Relaxed surfaces of Co4Zn5Ge3 (P4mm)

Miller indices refer to the conventional cell with roughly a = 5.3 Å, c = 5.7 Å. A slab's termination, or an adsorbate's site, needn't be the most stable one. Unless it was free, the lattice is the bulk crystal's, which may come from another functional.

A (001) slab (8 Co, 6 Ge and 10 Zn atoms), relaxed in RPBE with the first 13 atoms held:
24
Lattice="5.5012 0 0 0 5.5012 0 0 0 23.333" pbc="T T F"
Zn 2.751 2.751 5.878
Zn 0 0 5.99
Ge 2.751 0 5.996
Ge 0 2.751 5.996
Co 1.398 1.398 7.508
Co 4.103 1.398 7.508
Co 1.398 4.103 7.508
Co 4.103 4.103 7.508
Ge 2.751 2.751 8.994
Zn 0 0 9.064
Zn 2.751 0 9.273
Zn 0 2.751 9.273
Zn 2.751 2.751 11.56
Zn 0 0 11.648
Ge 2.751 0 11.832
Ge 0 2.751 11.832
Co 1.385 1.385 13.307
Co 4.116 1.385 13.307
Co 1.385 4.116 13.307
Co 4.116 4.116 13.307
Ge 2.751 2.751 14.814
Zn 0 0 14.852
Zn 2.751 0 14.914
Zn 0 2.751 14.914

A (001) slab with C added as an adsorbate (1 C, 8 Co, 6 Ge and 10 Zn atoms), relaxed in RPBE with the first 13 atoms held:
25
Lattice="5.5012 0 0 0 5.5012 0 0 0 23.333" pbc="T T F"
Zn 2.751 2.751 5.878
Zn 0 0 5.99
Ge 2.751 0 5.996
Ge 0 2.751 5.996
Co 1.398 1.398 7.508
Co 4.103 1.398 7.508
Co 1.398 4.103 7.508
Co 4.103 4.103 7.508
Ge 2.751 2.751 8.994
Zn 0 0 9.064
Zn 2.751 0 9.273
Zn 0 2.751 9.273
Zn 2.751 2.751 11.56
Zn 5.439 5.439 11.666
Ge 5.466 2.748 11.839
Ge 2.748 5.466 11.839
Co 1.351 1.351 13.195
Co 4.104 1.366 13.262
Co 1.366 4.104 13.262
Co 4.114 4.114 13.517
Ge 2.694 2.694 14.718
Zn 0.021 0.021 14.941
Zn 5.461 2.756 15.057
Zn 2.756 5.461 15.057
C 1.437 1.437 15.562

A (001) slab with C added as an adsorbate (1 C, 8 Co, 6 Ge and 10 Zn atoms), relaxed in RPBE with the first 14 atoms held:
25
Lattice="5.5012 0 0 0 5.5012 0 0 0 23.333" pbc="T T F"
Zn 2.751 0 5.893
Zn 0 2.751 5.893
Zn 0 0 5.959
Ge 2.751 2.751 5.99
Co 1.387 1.387 7.501
Co 4.114 1.387 7.501
Co 1.387 4.114 7.501
Co 4.114 4.114 7.501
Ge 2.751 0 8.969
Ge 0 2.751 8.969
Zn 0 0 9.153
Zn 2.751 2.751 9.273
Zn 2.751 0 11.56
Zn 0 2.751 11.56
Ge 2.769 2.769 11.843
Zn 5.476 5.476 11.758
Co 1.384 1.384 13.22
Co 4.1 1.384 13.306
Co 1.384 4.1 13.306
Co 4.112 4.112 13.437
Ge 2.693 0.044 14.722
Ge 0.044 2.693 14.722
Zn 5.475 5.475 15.01
Zn 2.788 2.788 15.094
C 1.38 1.38 15.618

A (001) slab with CH3 added as an adsorbate (1 C, 8 Co, 6 Ge, 3 H and 10 Zn atoms), relaxed in RPBE with the first 14 atoms held:
28
Lattice="5.5012 0 0 0 5.5012 0 0 0 23.333" pbc="T T F"
Zn 2.751 0 5.893
Zn 0 2.751 5.893
Zn 0 0 5.959
Ge 2.751 2.751 5.99
Co 1.387 1.387 7.501
Co 4.114 1.387 7.501
Co 1.387 4.114 7.501
Co 4.114 4.114 7.501
Ge 2.751 0 8.969
Ge 0 2.751 8.969
Zn 0 0 9.153
Zn 2.751 2.751 9.273
Zn 2.751 0 11.56
Zn 0 2.751 11.56
Zn 0.001 0 11.762
Ge 2.751 2.751 11.813
Co 1.425 1.426 13.319
Co 4.076 1.425 13.317
Co 1.426 4.075 13.32
Co 4.076 4.076 13.318
Ge 2.75 0.001 14.712
Ge 5.5 2.751 14.713
Zn 0 0 14.756
Zn 2.752 2.75 15.354
C 2.784 2.739 17.365
H 3.43 1.93 17.733
H 3.169 3.694 17.748
H 1.773 2.586 17.765

A (001) slab with CH3 added as an adsorbate (1 C, 8 Co, 6 Ge, 3 H and 10 Zn atoms), relaxed in RPBE with the first 14 atoms held:
28
Lattice="5.5012 0 0 0 5.5012 0 0 0 23.333" pbc="T T F"
Zn 2.751 0 5.893
Zn 0 2.751 5.893
Zn 0 0 5.959
Ge 2.751 2.751 5.99
Co 1.387 1.387 7.501
Co 4.114 1.387 7.501
Co 1.387 4.114 7.501
Co 4.114 4.114 7.501
Ge 2.751 0 8.969
Ge 0 2.751 8.969
Zn 0 0 9.153
Zn 2.751 2.751 9.273
Zn 2.751 0 11.56
Zn 0 2.751 11.56
Zn 0.001 0.001 11.766
Ge 2.749 2.75 11.797
Co 1.421 1.386 13.334
Co 4.081 1.387 13.33
Co 1.42 4.116 13.332
Co 4.081 4.114 13.328
Zn 5.5 0.001 14.742
Ge 5.499 2.752 14.818
Ge 2.753 5.501 14.842
Zn 2.746 2.751 14.875
C 2.776 5.489 16.895
H 3.163 0.941 17.278
H 3.424 4.678 17.255
H 1.762 5.333 17.286

A (001) slab with CH3 added as an adsorbate (1 C, 8 Co, 6 Ge, 3 H and 10 Zn atoms), relaxed in RPBE with the first 13 atoms held:
28
Lattice="5.5012 0 0 0 5.5012 0 0 0 23.333" pbc="T T F"
Zn 2.751 2.751 5.878
Zn 0 0 5.99
Ge 2.751 0 5.996
Ge 0 2.751 5.996
Co 1.398 1.398 7.508
Co 4.103 1.398 7.508
Co 1.398 4.103 7.508
Co 4.103 4.103 7.508
Ge 2.751 2.751 8.994
Zn 0 0 9.064
Zn 2.751 0 9.273
Zn 0 2.751 9.273
Zn 2.751 2.751 11.56
Ge 2.75 0.001 11.816
Zn 5.5 0.002 11.757
Ge 5.501 2.751 11.816
Co 1.415 1.416 13.332
Co 4.085 1.416 13.333
Co 1.414 4.087 13.33
Co 4.086 4.086 13.33
Zn 5.501 0 14.824
Zn 0 2.748 14.837
Zn 2.751 5.499 14.837
Ge 2.75 2.752 14.884
C 2.745 2.763 16.933
H 2.666 1.74 17.322
H 3.673 3.216 17.31
H 1.893 3.35 17.302

A (001) slab (8 Co, 6 Ge and 10 Zn atoms), relaxed in RPBE with the first 14 atoms held:
24
Lattice="5.5012 0 0 0 5.5012 0 0 0 23.333" pbc="T T F"
Zn 2.751 0 5.893
Zn 0 2.751 5.893
Zn 0 0 5.959
Ge 2.751 2.751 5.99
Co 1.387 1.387 7.501
Co 4.114 1.387 7.501
Co 1.387 4.114 7.501
Co 4.114 4.114 7.501
Ge 2.751 0 8.969
Ge 0 2.751 8.969
Zn 0 0 9.153
Zn 2.751 2.751 9.273
Zn 2.751 0 11.56
Zn 0 2.751 11.56
Zn 0 0 11.747
Ge 2.751 2.751 11.819
Co 1.4 1.4 13.312
Co 4.102 1.4 13.312
Co 1.4 4.102 13.312
Co 4.102 4.102 13.312
Zn 0 0 14.82
Ge 2.751 0 14.828
Ge 0 2.751 14.828
Zn 2.751 2.751 14.941
